Relaxed structures: CaAg2GeS4

A uniaxial stress strained CaAg2GeS4 along [100]. Positive strain is tensile. Indices refer to the conventional cell of the ordered crystal (I222). The atoms and the rest of the lattice relaxed, so that the only stress is the imposed one.

CaAg2GeS4 (I222), relaxed in AM05 (Quantum ESPRESSO):
{"group": "I222", "cell": {"a": 6.729, "b": 7.094, "c": 7.162}, "sites": [["Ag", "4i", 0, 0, 0.2957], ["Ca", "2b", 0, 0.5, 0.5], ["Ge", "2d", 0, 0.5, 0], ["S", "8k", 0.1897, 0.3206, 0.8173]]}

CaAg2GeS4 (I222), relaxed in MS0 (VASP):
{"group": "I222", "cell": {"a": 6.707, "b": 7.172, "c": 7.523}, "sites": [["Ag", "4g", 0, 0.2971, 0], ["Ca", "2b", 0, 0.5, 0.5], ["Ge", "2c", 0, 0, 0.5], ["S", "8k", 0.1891, 0.1842, 0.3331]]}

CaAg2GeS4 (I222), relaxed in LDA (CP2K):
{"group": "I222", "cell": {"a": 6.754, "b": 6.784, "c": 7.087}, "sites": [["Ag", "4i", 0, 0, 0.2964], ["Ca", "2b", 0, 0.5, 0.5], ["Ge", "2d", 0, 0.5, 0], ["S", "8k", 0.1879, 0.3127, 0.8203]]}

CaAg2GeS4 (I222), -0.75% uniaxial strain along [100], relaxed in HSE06 (our DFT code):
{"group": "I222", "cell": {"a": 6.765, "b": 7.135, "c": 7.432}, "sites": [["Ag", "4g", 0, 0.2867, 0], ["Ca", "2b", 0, 0.5, 0.5], ["Ge", "2c", 0, 0, 0.5], ["S", "8k", 0.1869, 0.1845, 0.33]]}

CaAg2GeS4 (I222), -0.75% uniaxial strain along [100], relaxed in r2SCAN (our DFT code):
{"group": "I222", "cell": {"a": 6.793, "b": 7.151, "c": 7.215}, "sites": [["Ag", "4g", 0, 0.2918, 0], ["Ca", "2b", 0, 0.5, 0.5], ["Ge", "2c", 0, 0, 0.5], ["S", "8k", 0.187, 0.1819, 0.3232]]}

CaAg2GeS4 (I222), -0.75% uniaxial strain along [100], relaxed in AM05 (Quantum ESPRESSO):
{"group": "I222", "cell": {"a": 6.679, "b": 7.156, "c": 7.169}, "sites": [["Ag", "4g", 0, 0.2957, 0], ["Ca", "2b", 0, 0.5, 0.5], ["Ge", "2c", 0, 0, 0.5], ["S", "8k", 0.19, 0.1833, 0.3219]]}

CaAg2GeS4 (I222), -0.75% uniaxial strain along [100], relaxed in r2SCAN+D3(BJ) (our DFT code):
{"group": "I222", "cell": {"a": 6.798, "b": 7.061, "c": 7.088}, "sites": [["Ag", "4i", 0, 0, 0.2885], ["Ca", "2b", 0, 0.5, 0.5], ["Ge", "2d", 0, 0.5, 0], ["S", "8k", 0.1869, 0.3185, 0.8192]]}

CaAg2GeS4 (I222), -0.75% uniaxial strain along [100], relaxed in MS0 (VASP):
{"group": "I222", "cell": {"a": 6.657, "b": 7.167, "c": 7.59}, "sites": [["Ag", "4g", 0, 0.2965, 0], ["Ca", "2b", 0, 0.5, 0.5], ["Ge", "2c", 0, 0, 0.5], ["S", "8k", 0.1893, 0.1846, 0.3338]]}

CaAg2GeS4 (I222), +0.75% uniaxial strain along [100], relaxed in HSE06 (our DFT code):
{"group": "I222", "cell": {"a": 6.867, "b": 7.142, "c": 7.281}, "sites": [["Ag", "4g", 0, 0.2854, 0], ["Ca", "2b", 0, 0.5, 0.5], ["Ge", "2c", 0, 0, 0.5], ["S", "8k", 0.1859, 0.1834, 0.3274]]}

CaAg2GeS4 (I222), +0.75% uniaxial strain along [100], relaxed in r2SCAN (our DFT code):
{"group": "I222", "cell": {"a": 6.895, "b": 7.102, "c": 7.146}, "sites": [["Ag", "4i", 0, 0, 0.2907], ["Ca", "2b", 0, 0.5, 0.5], ["Ge", "2d", 0, 0.5, 0], ["S", "8k", 0.186, 0.3214, 0.8186]]}

CaAg2GeS4 (I222), +0.75% uniaxial strain along [100], relaxed in AM05 (Quantum ESPRESSO):
{"group": "I222", "cell": {"a": 6.78, "b": 7.024, "c": 7.166}, "sites": [["Ag", "4i", 0, 0, 0.2956], ["Ca", "2b", 0, 0.5, 0.5], ["Ge", "2d", 0, 0.5, 0], ["S", "8k", 0.1893, 0.3194, 0.8179]]}

CaAg2GeS4 (I222), +0.75% uniaxial strain along [100], relaxed in r2SCAN+D3(BJ) (our DFT code):
{"group": "I222", "cell": {"a": 6.901, "b": 6.972, "c": 7.073}, "sites": [["Ag", "4i", 0, 0, 0.287], ["Ca", "2b", 0, 0.5, 0.5], ["Ge", "2d", 0, 0.5, 0], ["S", "8k", 0.1859, 0.3173, 0.8193]]}

CaAg2GeS4 (I222), +0.75% uniaxial strain along [100], relaxed in MS0 (VASP):
{"group": "I222", "cell": {"a": 6.758, "b": 7.175, "c": 7.461}, "sites": [["Ag", "4g", 0, 0.2975, 0], ["Ca", "2b", 0, 0.5, 0.5], ["Ge", "2c", 0, 0, 0.5], ["S", "8k", 0.1888, 0.1838, 0.3324]]}

CaAg2GeS4 (I222), +1.5% uniaxial strain along [100], relaxed in HSE06 (our DFT code):
{"group": "I222", "cell": {"a": 6.918, "b": 7.143, "c": 7.21}, "sites": [["Ag", "4g", 0, 0.2844, 0], ["Ca", "2b", 0, 0.5, 0.5], ["Ge", "2c", 0, 0, 0.5], ["S", "8k", 0.1852, 0.183, 0.326]]}

CaAg2GeS4 (I222), +1.5% uniaxial strain along [100], relaxed in r2SCAN (our DFT code):
{"group": "I222", "cell": {"a": 6.947, "b": 7.051, "c": 7.14}, "sites": [["Ag", "4i", 0, 0, 0.2898], ["Ca", "2b", 0, 0.5, 0.5], ["Ge", "2d", 0, 0.5, 0], ["S", "8k", 0.1854, 0.3205, 0.8188]]}

CaAg2GeS4 (I222), +1.5% uniaxial strain along [100], relaxed in AM05 (Quantum ESPRESSO):
{"group": "I222", "cell": {"a": 6.83, "b": 6.961, "c": 7.168}, "sites": [["Ag", "4i", 0, 0, 0.2952], ["Ca", "2b", 0, 0.5, 0.5], ["Ge", "2d", 0, 0.5, 0], ["S", "8k", 0.1888, 0.3182, 0.8184]]}

CaAg2GeS4 (I222), +1.5% uniaxial strain along [100], relaxed in r2SCAN+D3(BJ) (our DFT code):
{"group": "I222", "cell": {"a": 6.931, "b": 6.953, "c": 7.063}, "sites": [["Ag", "4i", 0, 0, 0.2859], ["Ca", "2d", 0, 0.5, 0], ["Ge", "2b", 0, 0.5, 0.5], ["S", "8k", 0.1833, 0.3147, 0.6807]]}

CaAg2GeS4 (I222), +1.5% uniaxial strain along [100], relaxed in MS0 (VASP):
{"group": "I222", "cell": {"a": 6.808, "b": 7.18, "c": 7.393}, "sites": [["Ag", "4g", 0, 0.2978, 0], ["Ca", "2b", 0, 0.5, 0.5], ["Ge", "2c", 0, 0, 0.5], ["S", "8k", 0.1884, 0.1834, 0.3315]]}

CaAg2GeS4 (I222), +1.5% uniaxial strain along [100], relaxed in LDA (CP2K):
{"group": "I222", "cell": {"a": 6.706, "b": 6.856, "c": 7.066}, "sites": [["Ag", "4i", 0, 0, 0.2954], ["Ca", "2d", 0, 0.5, 0], ["Ge", "2b", 0, 0.5, 0.5], ["S", "8k", 0.188, 0.3129, 0.6798]]}

CaAg2GeS4 (I222), +1.5% uniaxial strain along [100], other dimensions held, relaxed in HSE06 (our DFT code):
{"group": "I222", "cell": {"a": 6.918, "b": 7.14, "c": 7.353}, "sites": [["Ag", "4g", 0, 0.2866, 0], ["Ca", "2b", 0, 0.5, 0.5], ["Ge", "2c", 0, 0, 0.5], ["S", "8k", 0.1858, 0.1845, 0.3303]]}

CaAg2GeS4 (I222), +1.5% uniaxial strain along [100], other dimensions held, relaxed in r2SCAN (our DFT code):
{"group": "I222", "cell": {"a": 6.947, "b": 7.149, "c": 7.159}, "sites": [["Ag", "4g", 0, 0.2913, 0], ["Ca", "2b", 0, 0.5, 0.5], ["Ge", "2c", 0, 0, 0.5], ["S", "8k", 0.1857, 0.1823, 0.3238]]}

CaAg2GeS4 (I222), +1.5% uniaxial strain along [100], other dimensions held, relaxed in AM05 (Quantum ESPRESSO):
{"group": "I222", "cell": {"a": 6.83, "b": 7.095, "c": 7.161}, "sites": [["Ag", "4i", 0, 0, 0.296], ["Ca", "2b", 0, 0.5, 0.5], ["Ge", "2d", 0, 0.5, 0], ["S", "8k", 0.1893, 0.3226, 0.8166]]}

CaAg2GeS4 (I222), +1.5% uniaxial strain along [100], other dimensions held, relaxed in r2SCAN+D3(BJ) (our DFT code):
{"group": "I222", "cell": {"a": 6.953, "b": 7.015, "c": 7.082}, "sites": [["Ag", "4i", 0, 0, 0.2875], ["Ca", "2b", 0, 0.5, 0.5], ["Ge", "2d", 0, 0.5, 0], ["S", "8k", 0.1854, 0.3191, 0.8186]]}

CaAg2GeS4 (I222), +1.5% uniaxial strain along [100], other dimensions held, relaxed in MS0 (VASP):
{"group": "I222", "cell": {"a": 6.808, "b": 7.171, "c": 7.523}, "sites": [["Ag", "4g", 0, 0.2982, 0], ["Ca", "2b", 0, 0.5, 0.5], ["Ge", "2c", 0, 0, 0.5], ["S", "8k", 0.189, 0.1847, 0.3351]]}
